Relaxed crystal structures

AgFe(SO4)2 (C2/m), relaxed in r2SCAN+U:
{"group": "C2/m", "cell": {"a": 8.085, "b": 5.212, "c": 7.27, "beta": 90.49}, "sites": [["Ag", "2a", 0, 0, 0], ["Fe", "2c", 0, 0, 0.5], ["S", "4i", 0.3566, 0, 0.7183], ["O", "4i", 0.2369, 0, 0.5631], ["O", "4i", 0.2812, 0, 0.8976], ["O", "8j", 0.0356, 0.2681, 0.3019]]}

AgFe2O4 (P2/m), relaxed in r2SCAN+U:
{"group": "P2/m", "cell": {"a": 5.268, "b": 2.927, "c": 6.573, "beta": 110.26}, "sites": [["Fe", "1a", 0, 0, 0], ["Fe", "1e", 0.5, 0.5, 0], ["Ag", "1g", 0.5, 0, 0.5], ["O", "2n", 0.9131, 0.5, 0.1545], ["O", "2m", 0.4192, 0, 0.1715]]}

Ag4Fe5O10 (P-1), relaxed in r2SCAN+U:
{"group": "P-1", "cell": {"a": 5.244, "b": 8.005, "c": 7.098, "alpha": 60.77, "beta": 76.02, "gamma": 70.97}, "sites": [["Fe", "1a", 0, 0, 0], ["Fe", "2i", 0.389, 0.1965, 0.0093], ["Fe", "2i", 0.8023, 0.3908, 0.0098], ["Ag", "2i", 0.4005, 0.1989, 0.499], ["Ag", "2i", 0.7989, 0.3969, 0.5022], ["O", "2i", 0.0484, 0.1332, 0.1592], ["O", "2i", 0.4424, 0.3334, 0.166], ["O", "2i", 0.8466, 0.5294, 0.1681], ["O", "2i", 0.255, 0.7332, 0.1642], ["O", "2i", 0.646, 0.9332, 0.1687]]}

Fe3O5 (C2/c), relaxed in r2SCAN+U:
{"group": "I2/a", "cell": {"a": 12.371, "b": 4.976, "c": 5.344, "beta": 102.16}, "sites": [["Fe", "4a", 0, 0, 0], ["Fe", "8f", 0.1849, -0.0001, 0.7423], ["O", "8f", 0.0436, 0.333, 0.2219], ["O", "8f", 0.1549, 0.8504, 0.0802], ["O", "4e", 0.25, 0.3105, 0]]}

Fe3O2(SO4)2 (P-1), relaxed in r2SCAN+U:
{"group": "P-1", "cell": {"a": 5.408, "b": 5.236, "c": 7.048, "alpha": 107.47, "beta": 111.68, "gamma": 92.82}, "sites": [["Fe", "1e", 0.5, 0.5, 0], ["Fe", "1h", 0.5, 0.5, 0.5], ["Fe", "1g", 0, 0.5, 0.5], ["S", "2i", 0.1422, 0.8723, 0.2241], ["O", "2i", 0.3664, 0.5368, 0.7207], ["O", "2i", 0.2275, 0.757, 0.4057], ["O", "2i", 0.1639, 0.1715, 0.3218], ["O", "2i", 0.3257, 0.8256, 0.1139], ["O", "2i", 0.8612, 0.7531, 0.0787]]}
